Relaxed structures: Im-3m Na(110) on Cmcm YGe(010)

4 cells of Na(110) on 3 of YGe(010), with [001] along [100]; the film is strained by +2.2% and −0.1% in the plane and −1.0% along its normal. The learned potential PET-MAD placed the film on the substrate, for up to three pairs of terminations. DFT then relaxed up to 6 Å on each side of the interface, with the rest of the substrate held and the rest of the film rigid, and the same atoms of each slab alone.

The interface (Ge18Na16Y18), relaxed in r2SCAN+rVV10:
52
Lattice="0 4.2763 0 -11.8267 0 0 0 0 40.32" pbc="T T F"
Ge -10.847 4.275 7.457
Ge -6.905 4.275 7.457
Ge -2.963 4.275 7.457
Y -8.877 2.137 7.686
Y -4.934 2.137 7.686
Y -0.992 2.137 7.686
Y -10.842 4.274 10.277
Y -6.9 4.274 10.277
Y -2.958 4.274 10.277
Ge -8.871 2.138 10.896
Ge -4.928 2.138 10.896
Ge -0.986 2.138 10.896
Ge -10.841 2.138 12.667
Ge -6.899 2.138 12.667
Ge -2.957 2.138 12.667
Y -8.87 0 13.241
Y -4.928 0 13.241
Y -0.986 0 13.241
Y -10.841 2.138 15.625
Y -6.899 2.138 15.625
Y -2.957 2.138 15.625
Ge -8.87 0 16.2
Ge -4.928 0 16.2
Ge -0.986 0 16.2
Ge -10.828 0.003 18.015
Ge -6.913 0.003 18.014
Ge -2.957 4.275 17.977
Y -8.871 2.145 18.643
Y -4.931 2.137 18.569
Y -0.983 2.137 18.57
Y -2.958 4.246 20.985
Y -10.856 0.018 21.058
Y -6.887 0.018 21.057
Ge -4.899 2.126 21.419
Ge -1.019 2.126 21.421
Ge -8.871 2.177 21.662
Na -2.973 1.667 23.896
Na -8.883 0.251 24.048
Na -11.576 2.429 24.046
Na -6.207 2.408 24.031
Na -5.9 0.464 27.037
Na -11.824 0.472 27.054
Na -8.863 2.586 27.11
Na -2.947 2.792 27.16
Na -8.889 0.516 30.124
Na -2.976 0.516 30.124
Na -5.933 2.655 30.124
Na -0.019 2.655 30.124
Na -5.933 0.52 33.049
Na -0.019 0.52 33.049
Na -8.889 2.659 33.049
Na -2.976 2.659 33.049

The strained slab of Im-3m Na(110) alone (Na16), relaxed in r2SCAN+rVV10:
16
Lattice="0 4.2763 0 -11.8267 0 0 0 0 22.4" pbc="T T F"
Na -8.899 0.541 6.812
Na -2.986 0.541 6.812
Na -5.942 2.679 6.812
Na -0.029 2.679 6.812
Na -5.942 0.541 9.739
Na -0.029 0.541 9.739
Na -8.899 2.679 9.739
Na -2.986 2.679 9.739
Na -8.898 0.536 12.663
Na -2.985 0.536 12.663
Na -5.941 2.674 12.663
Na -0.028 2.674 12.663
Na -5.941 0.54 15.588
Na -0.028 0.54 15.588
Na -8.898 2.678 15.588
Na -2.984 2.678 15.588

The interface (Ge18Na16Y18), relaxed in r2SCAN+rVV10:
52
Lattice="0 4.2763 0 -11.8267 0 0 0 0 38.4" pbc="T T F"
Y -10.849 0.006 6.618
Y -6.907 0.006 6.618
Y -2.965 0.006 6.618
Ge -8.877 2.143 7.056
Ge -4.935 2.143 7.056
Ge -0.993 2.143 7.056
Ge -10.846 2.14 8.909
Ge -6.904 2.14 8.909
Ge -2.961 2.14 8.909
Y -8.873 0.001 9.494
Y -4.931 0.001 9.494
Y -0.989 0.001 9.494
Y -10.841 2.138 11.87
Y -6.899 2.138 11.87
Y -2.957 2.138 11.87
Ge -8.87 0 12.445
Ge -4.928 0 12.445
Ge -0.986 0 12.445
Ge -10.841 0 14.254
Ge -6.899 0 14.254
Ge -2.957 0 14.254
Y -8.87 2.138 14.829
Y -4.928 2.138 14.829
Y -0.986 2.138 14.829
Y -10.845 0.001 17.234
Y -6.9 0.001 17.218
Y -2.963 0.001 17.22
Ge -8.87 2.139 17.774
Ge -4.931 2.139 17.781
Ge -0.994 2.139 17.776
Ge -6.904 2.14 19.598
Ge -2.962 2.14 19.604
Ge -10.846 2.14 19.66
Y -8.869 0.002 20.13
Y -0.997 0.002 20.133
Y -4.934 0.002 20.156
Na -7.283 2.147 22.659
Na -2.62 2.148 22.687
Na -10.853 2.13 22.78
Na -4.988 0.013 23.836
Na -8.197 0.025 25.683
Na -2.006 0.026 25.813
Na -11.023 2.172 26.266
Na -5.131 2.16 26.467
Na -11.036 0.027 29.131
Na -5.122 0.027 29.131
Na -8.079 2.165 29.131
Na -2.166 2.165 29.131
Na -8.079 0.031 32.056
Na -2.166 0.031 32.056
Na -11.036 2.169 32.056
Na -5.122 2.169 32.056
